Relaxed point defects in BaCaO4 (P21/c)

Each is one defect in a periodic cell, named by the atoms that it adds and removes. Nearby atoms may have rearranged, and its site needn't be the most stable one. Unless it was free, the lattice is the bulk crystal's, which may come from another functional.

One Ba vacancy (Ba15Ca16O64, charge -2), loosely relaxed in r2SCAN:
95
Lattice="0.1482 7.5233 -7.4065 0.1482 -7.5233 -7.4065 -12.5832 0 0.0244" pbc="T T T"
O -4.108 0.539 -14.269
O -11.281 0.957 -13.842
O -9.788 0.961 -13.817
O -6.945 -0.462 -12.334
O -2.293 -0.944 -12.096
O -0.799 -0.931 -12.064
Ca -4.631 -0.487 -12.082
Ba -10.591 -0.953 -11.971
Ba -10.61 2.802 -11.813
O -7.907 -1.359 -11.612
O -7.929 2.401 -11.624
O -4.18 -2.422 -10.56
O -4.182 1.339 -10.572
Ba -1.503 -2.811 -10.227
O -11.352 0.856 -10.197
O -9.86 0.852 -10.171
Ba -1.468 0.965 -10.198
Ca -7.541 -3.278 -10.12
O -11.355 -2.849 -10.138
O -9.862 -2.842 -10.1
Ca -7.548 0.504 -10.102
Ca -7.588 4.217 -10.05
O -5.193 -3.29 -9.866
O -5.187 0.455 -9.882
O -5.203 4.239 -9.878
O -7.019 -5.173 -8.637
O -7.014 -1.42 -8.628
O -6.984 2.335 -8.643
O -7.012 6.141 -8.636
Ca -4.709 -5.155 -8.38
O -2.368 -4.701 -8.383
O -0.873 -4.71 -8.355
Ca -4.705 -1.39 -8.378
O -0.869 -0.967 -8.356
O -2.364 -0.936 -8.383
Ca -4.699 2.368 -8.381
O -2.414 2.819 -8.387
O -0.916 2.813 -8.364
Ca -4.702 6.118 -8.384
Ba -10.673 -4.705 -8.28
Ba -10.681 -0.808 -8.271
Ba -10.665 6.448 -8.279
O -8.009 -4.293 -7.928
O -8.001 -0.537 -7.924
O -7.887 3.275 -7.897
O -4.257 -3.224 -6.857
O -4.261 0.533 -6.853
O -4.245 4.31 -6.846
Ba -1.58 -6.595 -6.52
Ba -1.592 -2.827 -6.513
Ba -1.541 0.959 -6.542
Ca -7.661 1.427 -6.463
Ba -1.526 4.674 -6.546
Ca -7.615 -6.13 -6.406
O -11.433 -2.835 -6.44
O -9.939 -2.839 -6.411
Ca -7.617 -2.366 -6.395
O -11.426 0.887 -6.39
O -11.406 4.756 -6.398
Ca -7.608 5.143 -6.414
O -9.934 0.85 -6.332
O -9.915 4.78 -6.342
O -5.269 -6.111 -6.172
O -5.272 -2.356 -6.164
O -5.281 1.408 -6.17
O -5.265 5.179 -6.159
O -7.096 -4.239 -4.932
O -7.096 -0.459 -4.935
O -7.088 3.288 -4.907
O -2.439 -4.703 -4.671
O -0.944 -4.691 -4.669
Ca -4.787 -4.243 -4.661
O -2.446 -0.938 -4.683
O -0.952 -0.931 -4.655
Ca -4.786 -0.482 -4.68
Ba -10.742 2.811 -4.73
O -2.433 2.822 -4.691
Ca -4.779 3.274 -4.686
Ba -10.761 -0.959 -4.561
O -0.939 2.829 -4.638
O -8.08 -1.352 -4.228
O -8.094 2.408 -4.223
O -4.324 -2.414 -3.152
O -4.33 1.351 -3.158
O -11.497 -2.798 -2.761
O -10.005 -2.768 -2.765
Ba -1.614 -2.829 -2.787
Ba -1.653 0.945 -2.812
Ca -7.689 0.487 -2.721
O -11.506 0.933 -2.727
O -10.012 0.939 -2.703
O -5.34 0.476 -2.465
O -2.507 -0.948 -0.973
O -1.011 -0.929 -0.951
O -8.162 -0.52 -0.517

One Ba vacancy (Ba15Ca16O64, charge -1, atomic moments summing to 0.9 μB), relaxed in r2SCAN:
95
Lattice="0.1482 7.5233 -7.4065 0.1482 -7.5233 -7.4065 -12.5832 0 0.0244" pbc="T T T"
O -4.114 0.535 -14.267
O -9.778 0.965 -13.812
O -6.943 -0.463 -12.326
O -2.288 -0.947 -12.096
O -0.795 -0.939 -12.066
Ca -4.613 -0.489 -12.081
Ba -10.617 -0.964 -11.982
Ba -10.608 2.798 -11.828
O -7.911 -1.362 -11.611
O -7.91 2.41 -11.589
O -4.193 -2.415 -10.565
O -4.188 1.335 -10.557
Ba -1.51 -2.812 -10.229
O -11.338 0.85 -10.193
O -9.852 0.836 -10.175
Ba -1.462 0.953 -10.208
Ca -7.568 4.306 -10.151
Ca -7.548 -3.281 -10.108
O -11.351 -2.849 -10.129
O -9.858 -2.843 -10.099
Ca -7.564 0.455 -10.132
O -5.206 -3.292 -9.884
O -5.218 0.487 -9.859
O -5.226 4.222 -9.868
O -7.021 -5.17 -8.636
O -7.021 -1.415 -8.628
O -7.064 2.378 -8.613
O -7.025 6.115 -8.623
Ca -4.703 -5.156 -8.386
O -2.365 -4.707 -8.385
O -0.871 -4.714 -8.357
Ca -4.699 -1.392 -8.382
O -0.867 -0.968 -8.353
O -2.36 -0.935 -8.38
Ca -4.656 2.36 -8.39
O -2.417 2.815 -8.385
O -0.922 2.803 -8.363
Ca -4.7 6.121 -8.377
Ba -10.68 -4.7 -8.271
Ba -10.684 -0.821 -8.268
Ba -10.672 6.484 -8.273
O -8.008 -4.29 -7.926
O -7.994 -0.518 -7.925
O -7.892 3.253 -7.907
O -4.261 -3.23 -6.862
O -4.262 0.539 -6.854
O -4.257 4.303 -6.854
Ba -1.578 -6.597 -6.512
Ba -1.583 -2.826 -6.511
Ba -1.542 0.947 -6.531
Ba -1.529 4.677 -6.538
O -11.419 -6.556 -6.432
Ca -7.614 -6.117 -6.404
O -11.423 -2.834 -6.437
O -9.93 -2.836 -6.407
Ca -7.614 -2.373 -6.415
O -11.414 0.884 -6.376
Ca -7.668 1.35 -6.384
O -11.388 4.754 -6.41
O -9.903 4.783 -6.354
Ca -7.623 5.209 -6.377
O -9.932 0.878 -6.348
O -5.273 -6.116 -6.166
O -5.27 -2.359 -6.165
O -5.301 1.412 -6.21
O -5.276 5.17 -6.164
O -7.111 3.285 -4.963
O -7.1 -4.225 -4.916
O -7.085 -0.47 -4.927
O -2.434 -4.708 -4.668
O -0.939 -4.694 -4.665
Ca -4.773 -4.252 -4.669
O -2.441 -0.945 -4.68
O -0.949 -0.939 -4.651
Ca -4.768 -0.492 -4.68
Ba -10.75 2.828 -4.713
O -2.431 2.822 -4.697
Ca -4.777 3.273 -4.694
Ba -10.762 -0.955 -4.566
O -0.938 2.83 -4.642
O -8.087 -1.341 -4.229
O -8.08 2.411 -4.234
O -4.339 1.347 -3.172
O -4.34 -2.44 -3.135
O -11.466 -2.786 -2.766
Ba -1.622 -2.832 -2.796
Ba -1.656 0.942 -2.823
O -9.996 -2.779 -2.739
Ca -7.685 0.494 -2.704
O -11.495 0.945 -2.73
O -10.002 0.947 -2.704
O -5.338 0.468 -2.47
O -2.504 -0.951 -0.973
O -1.009 -0.933 -0.953
O -8.152 -0.513 -0.517

One Ca vacancy (Ba16Ca15O64, charge -2), loosely relaxed in r2SCAN:
95
Lattice="0.1482 7.5233 -7.4065 0.1482 -7.5233 -7.4065 -12.5832 0 0.0244" pbc="T T T"
O -4.019 0.468 -14.327
O -9.88 0.841 -13.831
O -11.382 0.927 -13.849
O -2.286 -0.944 -12.072
O -6.872 -0.717 -12.135
Ca -4.645 -0.45 -12.114
Ba -10.644 -0.951 -11.993
O -0.792 -0.937 -12.049
Ba -10.437 2.76 -12.027
O -8.076 -1.392 -11.589
O -7.887 2.493 -11.455
O -4.147 -2.382 -10.565
O -4.162 1.363 -10.551
Ca -7.493 -3.206 -10.171
Ba -1.526 -2.823 -10.211
Ca -7.496 0.525 -10.182
Ba -1.526 0.956 -10.236
O -11.379 4.636 -10.19
O -11.404 -2.877 -10.112
O -9.91 -2.833 -10.129
O -11.367 0.94 -10.149
O -9.873 0.912 -10.091
Ca -7.492 4.307 -10.065
O -9.887 4.704 -10.12
O -5.157 -3.269 -9.885
O -5.169 0.506 -9.836
O -5.129 4.22 -9.838
O -7.048 -5.059 -8.806
O -6.996 -1.32 -8.655
O -7.016 2.367 -8.551
O -6.93 6.076 -8.647
O -2.377 -4.686 -8.381
O -0.873 -4.711 -8.355
Ca -4.707 -1.386 -8.393
O -2.349 -0.936 -8.37
Ca -4.704 2.375 -8.365
O -2.347 2.816 -8.375
Ca -4.678 6.131 -8.377
Ca -4.821 -5.185 -8.306
Ba -10.67 -0.962 -8.294
O -0.853 -0.943 -8.348
Ba -10.672 2.825 -8.295
O -0.853 2.811 -8.342
Ba -10.71 6.574 -8.288
Ba -10.509 -4.749 -8.239
O -7.962 -4.13 -8.082
O -8.039 -0.534 -7.921
O -8.051 3.241 -7.902
O -4.262 -3.206 -6.86
O -4.244 0.536 -6.851
O -4.237 4.289 -6.866
Ba -1.605 -6.579 -6.514
Ba -1.601 -2.85 -6.508
O -11.451 0.94 -6.451
Ba -1.606 0.935 -6.507
Ba -1.613 4.703 -6.505
O -11.421 -2.846 -6.449
O -9.928 -2.778 -6.414
Ca -7.576 -2.441 -6.422
O -9.956 0.925 -6.419
Ca -7.585 1.387 -6.409
O -11.471 4.691 -6.448
O -9.975 4.683 -6.416
Ca -7.586 5.244 -6.413
O -5.053 -6.12 -6.151
O -5.263 -2.32 -6.174
O -5.249 1.408 -6.151
O -5.241 5.148 -6.149
O -7.092 3.309 -4.951
O -7.106 -0.466 -4.921
O -7.133 -4.08 -4.765
O -2.423 -4.705 -4.681
Ca -4.845 -4.28 -4.695
O -2.43 -0.935 -4.682
Ca -4.797 -0.491 -4.664
O -2.437 2.818 -4.681
O -0.942 2.826 -4.653
Ca -4.784 3.29 -4.656
O -0.92 -4.695 -4.649
Ba -10.764 -0.965 -4.57
O -0.935 -0.919 -4.643
Ba -10.769 2.819 -4.572
O -8.13 2.44 -4.299
O -8.139 -1.28 -4.202
O -4.323 -2.423 -3.188
O -4.339 1.353 -3.159
Ba -1.677 -2.838 -2.839
O -10.032 0.929 -2.754
Ba -1.703 0.961 -2.797
O -11.527 0.946 -2.731
Ca -7.664 0.518 -2.647
O -5.328 0.453 -2.473
O -2.489 -0.981 -1.006
O -0.998 -0.974 -0.972
O -8.279 -0.741 -0.724

One Ca vacancy (Ba16Ca15O64, charge -1, atomic moments summing to 0.9 μB), loosely relaxed in r2SCAN:
95
Lattice="0.1482 7.5233 -7.4065 0.1482 -7.5233 -7.4065 -12.5832 0 0.0244" pbc="T T T"
O -4.036 0.476 -14.326
O -9.881 0.844 -13.803
O -11.381 0.925 -13.841
O -2.292 -0.943 -12.072
O -6.884 -0.692 -12.125
Ca -4.642 -0.457 -12.108
Ba -10.65 -0.956 -11.981
O -0.799 -0.939 -12.046
Ba -10.521 2.76 -12.024
O -8.073 -1.388 -11.579
O -7.842 2.503 -11.506
O -4.162 -2.395 -10.562
O -4.174 1.361 -10.559
Ca -7.492 -3.2 -10.183
Ba -1.523 -2.823 -10.205
Ba -1.532 0.952 -10.227
O -11.372 4.643 -10.187
O -11.374 -2.89 -10.085
O -9.881 -2.847 -10.092
Ca -7.502 0.485 -10.145
O -11.355 0.943 -10.141
O -9.86 0.939 -10.101
O -9.881 4.674 -10.133
Ca -7.532 4.347 -9.997
O -5.172 -3.272 -9.874
O -5.185 4.212 -9.909
O -5.176 0.505 -9.84
O -7.067 -5.073 -8.772
O -7.003 -1.346 -8.633
O -7.048 2.386 -8.606
O -6.915 6.092 -8.648
O -2.372 -4.693 -8.375
O -0.869 -4.712 -8.353
Ca -4.69 -1.384 -8.392
O -2.347 -0.935 -8.373
O -0.852 -0.937 -8.352
Ca -4.708 2.381 -8.385
O -2.355 2.82 -8.384
O -0.861 2.813 -8.351
Ca -4.667 6.134 -8.387
Ca -4.781 -5.178 -8.329
Ba -10.685 -0.95 -8.29
Ba -10.694 2.825 -8.278
Ba -10.717 6.573 -8.277
Ba -10.513 -4.768 -8.223
O -7.897 -4.174 -7.999
O -8.028 -0.505 -7.928
O -8.046 3.26 -7.901
O -4.267 -3.201 -6.854
O -4.261 0.542 -6.855
O -4.253 4.287 -6.889
Ba -1.606 -6.589 -6.524
O -11.409 -2.837 -6.454
Ba -1.595 -2.84 -6.523
Ba -1.611 0.938 -6.515
Ba -1.615 4.706 -6.515
O -9.916 -2.786 -6.409
Ca -7.584 -2.362 -6.438
O -11.439 0.935 -6.435
O -9.944 0.926 -6.41
Ca -7.598 1.414 -6.404
O -11.465 4.69 -6.436
O -9.969 4.682 -6.406
Ca -7.588 5.262 -6.403
O -5.055 -6.112 -6.16
O -5.278 -2.333 -6.16
O -5.272 1.415 -6.169
O -5.241 5.153 -6.16
O -7.162 -4.182 -4.863
O -7.113 -0.457 -4.917
O -7.096 3.324 -4.948
O -2.418 -4.702 -4.684
O -0.92 -4.694 -4.651
Ca -4.793 -4.277 -4.71
O -2.428 -0.939 -4.679
Ca -4.786 -0.484 -4.671
O -2.436 2.822 -4.681
O -0.942 2.831 -4.658
Ca -4.778 3.29 -4.668
Ba -10.762 -0.964 -4.567
O -0.933 -0.923 -4.645
Ba -10.77 2.815 -4.565
O -8.103 2.443 -4.265
O -8.098 -1.343 -4.214
O -4.33 -2.43 -3.184
O -4.342 1.36 -3.164
Ba -1.673 -2.832 -2.83
O -10.015 0.92 -2.754
Ba -1.691 0.96 -2.795
Ca -7.666 0.499 -2.665
O -11.51 0.941 -2.735
O -5.332 0.463 -2.477
O -2.493 -0.972 -1.009
O -1.003 -0.973 -0.974
O -8.28 -0.75 -0.738

One O vacancy (Ba16Ca16O63, charge -2), loosely relaxed in r2SCAN:
95
Lattice="0.1482 7.5233 -7.4065 0.1482 -7.5233 -7.4065 -12.5832 0 0.0244" pbc="T T T"
O -0.369 -0.577 -12.4
O -7.093 -0.453 -12.356
Ca -4.79 -0.387 -12.174
Ba -10.515 -0.884 -12.018
Ba -10.63 2.761 -11.986
O -2.706 -1.252 -11.793
O -7.985 2.409 -11.588
O -7.869 -1.445 -11.547
O -3.74 -2.031 -10.977
O -4.196 1.37 -10.593
Ba -1.487 0.806 -10.367
Ba -1.346 -2.793 -10.233
Ba -1.532 4.685 -10.187
Ca -7.456 -3.342 -10.062
O -9.811 -2.852 -10.077
O -11.298 -2.818 -10.141
Ca -7.511 0.463 -10.076
O -11.306 0.924 -10.078
O -9.814 0.967 -10.054
Ca -7.523 4.226 -10.105
O -11.371 4.703 -10.118
O -9.877 4.712 -10.088
O -5.203 0.495 -9.9
O -5.19 4.234 -9.865
O -5.318 -3.426 -9.759
O -7.236 -5.325 -8.569
Ca -4.669 -1.569 -8.627
O -7.026 -1.399 -8.586
O -6.996 2.348 -8.617
O -7.036 6.071 -8.646
O -2.295 -4.608 -8.458
Ca -4.856 -5.118 -8.428
O -2.306 -0.949 -8.387
Ca -4.661 2.362 -8.356
O -2.344 2.849 -8.371
O -0.851 2.796 -8.376
Ca -4.714 6.125 -8.382
O -0.805 -4.756 -8.291
Ba -10.627 -4.705 -8.258
Ba -10.644 -0.948 -8.265
O -0.809 -0.934 -8.33
Ba -10.703 2.826 -8.269
Ba -10.707 6.624 -8.195
O -8.025 -4.264 -7.869
O -8.02 -0.514 -7.888
O -8.031 3.196 -7.934
O -8.065 6.903 -7.94
O -4.35 -6.957 -6.875
O -4.254 0.521 -6.875
O -4.235 -3.229 -6.849
O -4.234 4.343 -6.841
Ba -1.732 -6.571 -6.512
O -10.134 -6.485 -6.465
Ba -1.616 -2.816 -6.515
Ba -1.617 0.975 -6.548
Ca -7.789 -6.164 -6.406
O -11.432 -2.83 -6.432
O -9.938 -2.819 -6.366
Ca -7.555 -2.38 -6.41
O -11.418 0.943 -6.414
O -9.921 0.936 -6.392
Ca -7.541 1.382 -6.399
O -11.386 4.661 -6.417
O -9.895 4.663 -6.425
Ba -1.562 4.858 -6.374
Ca -7.594 5.107 -6.4
O -5.369 -6.059 -6.216
O -5.219 1.432 -6.15
O -5.314 5.175 -6.211
O -5.251 -2.381 -6.141
O -7.127 -4.248 -4.885
O -7.096 -0.5 -4.916
O -7.09 3.242 -4.945
O -0.931 -4.664 -4.671
Ca -4.793 -4.24 -4.679
O -2.426 -0.936 -4.664
O -0.933 -0.913 -4.651
Ca -4.766 -0.472 -4.714
O -2.378 2.836 -4.661
O -0.88 2.815 -4.657
O -2.426 -4.684 -4.649
Ba -10.783 -0.97 -4.557
Ba -10.71 2.816 -4.549
Ca -4.762 3.445 -4.483
O -8.114 -1.366 -4.23
O -8.078 2.368 -4.225
O -4.331 -2.414 -3.154
O -4.325 1.305 -3.142
Ba -1.693 0.969 -2.803
Ca -7.68 0.446 -2.707
O -11.512 0.922 -2.716
O -10.019 0.894 -2.708
O -5.359 0.442 -2.48
O -2.506 -0.942 -0.973
O -1.012 -0.908 -0.97

One O vacancy (Ba16Ca16O63, charge -4), relaxed in r2SCAN:
95
Lattice="0.1482 7.5233 -7.4065 0.1482 -7.5233 -7.4065 -12.5832 0 0.0244" pbc="T T T"
O -4.243 0.391 -14.412
O -9.332 1.006 -13.582
O -6.884 -0.491 -12.235
O -2.374 -1.02 -12.079
O -0.883 -0.985 -12.06
Ba -10.648 -0.7 -12.115
Ca -4.619 -0.487 -12.071
Ba -10.594 2.644 -12.005
O -7.952 -1.325 -11.592
O -4.189 1.357 -10.573
O -4.192 -2.43 -10.547
O -8.897 2.074 -10.3
O -9.888 -2.762 -10.205
Ba -1.502 -2.804 -10.215
Ba -1.422 0.931 -10.227
Ca -7.619 3.976 -10.208
Ca -7.574 -3.261 -10.103
O -11.361 -2.971 -10.052
O -11.507 0.75 -10.122
O -11.382 4.734 -10.114
Ca -7.457 0.5 -10.042
O -5.218 -3.295 -9.866
O -5.18 4.192 -9.858
O -5.135 0.462 -9.823
O -7.005 -5.18 -8.669
O -7.047 6.007 -8.716
O -7.025 -1.424 -8.573
Ba -10.559 2.723 -8.471
Ca -4.722 -5.177 -8.401
O -2.447 -4.663 -8.441
O -0.955 -4.655 -8.373
Ca -4.707 -1.393 -8.379
O -2.393 -0.954 -8.351
Ba -10.729 -0.949 -8.372
O -6.868 2.385 -8.421
Ca -4.631 2.367 -8.375
O -2.346 2.811 -8.36
Ca -4.769 6.055 -8.422
O -0.903 -0.987 -8.293
O -0.852 2.835 -8.328
Ba -10.688 6.671 -8.142
Ba -10.701 -4.925 -8.037
O -7.999 -4.273 -8.003
O -8.061 -0.535 -7.939
O -7.943 6.952 -7.94
O -7.937 3.219 -7.794
O -4.283 -3.231 -6.895
O -4.221 0.565 -6.836
O -4.255 4.282 -6.829
O -11.999 -6.731 -6.667
Ba -1.758 -6.573 -6.493
Ba -1.628 -2.858 -6.499
O -11.47 -2.785 -6.472
Ba -1.555 0.945 -6.521
O -11.428 0.963 -6.451
Ba -1.571 4.721 -6.533
Ca -7.445 -6.04 -6.369
O -9.974 -2.832 -6.411
O -9.935 0.919 -6.408
Ca -7.578 1.377 -6.377
O -11.424 4.686 -6.427
O -9.931 4.661 -6.418
Ca -7.624 5.187 -6.399
Ca -7.563 -2.482 -6.323
O -5.093 -6.122 -6.157
O -5.189 -2.244 -6.214
O -5.228 1.396 -6.09
O -5.287 5.131 -6.139
O -7.081 -4.222 -4.948
O -7.08 -0.478 -4.933
O -7.1 3.283 -4.866
O -0.983 -4.657 -4.653
Ca -4.89 -4.212 -4.697
O -2.439 -0.901 -4.677
O -0.946 -0.916 -4.651
Ca -4.771 -0.49 -4.66
O -2.437 2.805 -4.671
Ca -4.781 3.277 -4.658
O -2.485 -4.651 -4.634
Ba -10.776 -0.98 -4.59
Ba -10.758 2.847 -4.57
O -0.942 2.821 -4.643
O -8.132 -1.319 -4.268
O -8.11 2.387 -4.205
O -4.374 -2.427 -3.189
O -4.325 1.344 -3.143
Ba -1.67 -2.842 -2.826
O -11.512 0.904 -2.768
Ba -1.646 0.938 -2.75
O -10.04 -2.628 -2.706
Ca -7.7 0.415 -2.681
O -10.02 0.95 -2.719
O -5.359 0.457 -2.505
O -2.618 -1.036 -1.069
O -1.126 -1.005 -0.999

One O vacancy (Ba16Ca16O63, charge -1, atomic moments summing to 0.9 μB), loosely relaxed in r2SCAN:
95
Lattice="0.1482 7.5233 -7.4065 0.1482 -7.5233 -7.4065 -12.5832 0 0.0244" pbc="T T T"
Ba -1.624 0.874 -13.868
O -7.16 -0.438 -12.37
O -2.677 -0.987 -12.288
Ca -4.885 -0.331 -12.197
O -0.479 -0.902 -12.066
Ba -10.494 -0.913 -11.992
Ba -10.625 2.774 -11.969
O -2.289 2.801 -12.047
O -0.792 2.76 -12.048
O -7.988 2.417 -11.587
O -7.909 -1.427 -11.543
O -3.376 -1.843 -11.343
O -4.243 1.358 -10.584
Ba -1.593 0.813 -10.27
Ba -1.305 -2.871 -10.183
Ba -1.533 4.67 -10.186
Ca -7.369 -3.303 -10.071
O -11.282 -2.839 -10.126
O -9.793 -2.84 -10.074
Ca -7.544 0.482 -10.06
O -11.338 0.91 -10.118
O -9.846 0.946 -10.067
Ca -7.531 4.245 -10.106
O -11.379 4.703 -10.12
O -9.886 4.705 -10.093
O -5.219 0.443 -9.897
O -5.193 4.247 -9.857
O -5.136 -3.264 -9.843
O -7.156 -5.257 -8.604
O -7.031 -1.379 -8.578
O -7.011 2.351 -8.612
O -7.037 6.096 -8.645
Ca -4.801 -5.05 -8.458
O -2.287 -4.714 -8.363
Ca -4.701 -1.487 -8.448
O -2.333 -1.028 -8.364
Ca -4.695 2.375 -8.352
O -0.874 2.749 -8.384
O -2.367 2.795 -8.368
Ca -4.719 6.16 -8.376
Ba -10.613 -4.714 -8.26
O -0.839 -0.973 -8.321
Ba -10.66 -0.943 -8.269
Ba -10.703 2.813 -8.278
O -0.853 6.583 -8.295
O -0.792 -4.817 -8.245
Ba -10.685 6.623 -8.234
O -8.005 -4.251 -7.889
O -8.036 -0.511 -7.879
O -8.04 3.205 -7.932
O -8.054 6.944 -7.941
O -4.384 -6.899 -6.905
O -4.261 0.518 -6.877
O -4.233 -3.224 -6.817
O -4.271 4.348 -6.836
Ba -1.606 -2.863 -6.482
Ba -1.618 0.918 -6.513
O -10.201 -6.514 -6.43
Ca -7.796 -6.14 -6.421
O -11.432 -2.834 -6.431
O -9.939 -2.825 -6.369
Ca -7.577 -2.37 -6.394
O -11.426 0.948 -6.412
O -9.929 0.933 -6.395
Ca -7.553 1.394 -6.385
O -11.4 4.693 -6.422
O -9.909 4.675 -6.433
Ba -1.586 4.694 -6.44
Ca -7.609 5.113 -6.422
O -5.395 -6.016 -6.221
O -5.22 1.435 -6.156
O -5.331 5.204 -6.209
O -5.258 -2.354 -6.15
O -7.139 -4.233 -4.885
O -7.093 -0.485 -4.913
O -7.056 3.274 -4.94
Ca -4.808 -4.227 -4.675
O -2.422 -0.969 -4.656
Ca -4.763 -0.458 -4.687
Ba -10.768 -0.96 -4.554
O -0.928 -0.954 -4.631
Ba -10.69 2.816 -4.551
O -2.373 2.782 -4.633
O -0.876 2.781 -4.646
Ca -4.722 3.451 -4.55
O -8.109 -1.352 -4.226
O -8.051 2.403 -4.225
O -4.31 1.344 -3.152
O -4.33 -2.406 -3.146
Ba -1.68 0.926 -2.786
Ca -7.669 0.474 -2.712
O -11.501 0.933 -2.722
O -10.008 0.904 -2.711
O -5.343 0.479 -2.487
O -2.496 -0.972 -0.959

One O vacancy (Ba16Ca16O63, charge -3, atomic moments summing to 0.9 μB), loosely relaxed in r2SCAN:
95
Lattice="0.1482 7.5233 -7.4065 0.1482 -7.5233 -7.4065 -12.5832 0 0.0244" pbc="T T T"
O -4.153 0.446 -14.346
O -11.632 0.925 -13.877
O -9.507 0.954 -13.766
O -6.936 -0.446 -12.269
O -2.349 -1 -12.092
O -0.857 -0.978 -12.085
Ca -4.633 -0.48 -12.076
Ba -10.623 -0.792 -11.987
Ba -10.66 2.687 -11.984
O -7.951 -1.323 -11.593
O -4.19 -2.428 -10.556
O -4.198 1.36 -10.584
O -8.906 2.038 -10.362
Ba -1.519 -2.81 -10.22
Ba -1.444 0.919 -10.218
Ca -7.624 3.955 -10.231
Ca -7.55 -3.265 -10.107
O -11.373 -2.887 -10.137
O -9.882 -2.813 -10.132
O -11.515 0.749 -10.114
O -11.382 4.711 -10.128
Ca -7.449 0.493 -10.024
O -5.206 -3.298 -9.868
O -5.195 4.205 -9.859
O -5.134 0.454 -9.834
O -7.018 -5.188 -8.658
O -7.041 6.015 -8.692
O -7.027 -1.434 -8.57
Ba -10.552 2.707 -8.473
Ca -4.721 -5.175 -8.391
O -2.41 -4.692 -8.418
O -0.917 -4.697 -8.363
Ca -4.709 -1.393 -8.375
O -6.883 2.362 -8.445
Ca -4.639 2.371 -8.38
O -2.353 2.811 -8.366
Ca -4.753 6.078 -8.407
O -2.396 -0.964 -8.35
O -0.906 -1.003 -8.293
Ba -10.74 -0.929 -8.326
O -0.859 2.827 -8.339
Ba -10.685 -4.782 -8.173
Ba -10.671 6.648 -8.174
O -8.017 -4.283 -7.998
O -8.064 -0.549 -7.933
O -7.958 6.953 -7.942
O -7.946 3.203 -7.817
O -4.291 -3.245 -6.897
O -4.227 0.561 -6.841
O -4.252 4.296 -6.832
Ba -1.682 -6.587 -6.499
Ba -1.649 -2.858 -6.493
O -11.477 -2.787 -6.475
Ba -1.564 0.936 -6.518
Ba -1.571 4.697 -6.529
Ca -7.527 -6.044 -6.374
O -9.982 -2.851 -6.402
O -9.936 0.922 -6.413
O -11.43 0.967 -6.445
Ca -7.573 1.367 -6.377
O -11.419 4.724 -6.416
O -9.927 4.677 -6.42
Ca -7.614 5.167 -6.418
Ca -7.562 -2.483 -6.326
O -5.196 -6.14 -6.187
O -5.188 -2.257 -6.206
O -5.227 1.4 -6.098
O -5.283 5.15 -6.146
O -7.104 -4.256 -4.977
O -7.081 -0.486 -4.923
O -7.1 3.286 -4.877
O -0.995 -4.67 -4.653
Ca -4.906 -4.223 -4.699
O -2.442 -0.914 -4.675
O -0.949 -0.928 -4.652
Ca -4.772 -0.491 -4.66
O -2.436 2.809 -4.677
Ca -4.781 3.277 -4.662
O -2.495 -4.683 -4.65
Ba -10.77 -0.975 -4.586
Ba -10.749 2.831 -4.6
O -0.941 2.821 -4.642
O -8.126 -1.337 -4.26
O -8.105 2.389 -4.207
O -4.363 -2.422 -3.167
O -4.331 1.344 -3.14
Ba -1.682 -2.831 -2.815
Ba -1.665 0.936 -2.791
O -10.041 -2.631 -2.674
Ca -7.692 0.409 -2.686
O -11.516 0.916 -2.745
O -10.022 0.95 -2.715
O -5.351 0.458 -2.48
O -2.553 -0.977 -1.002
O -1.058 -0.965 -0.968
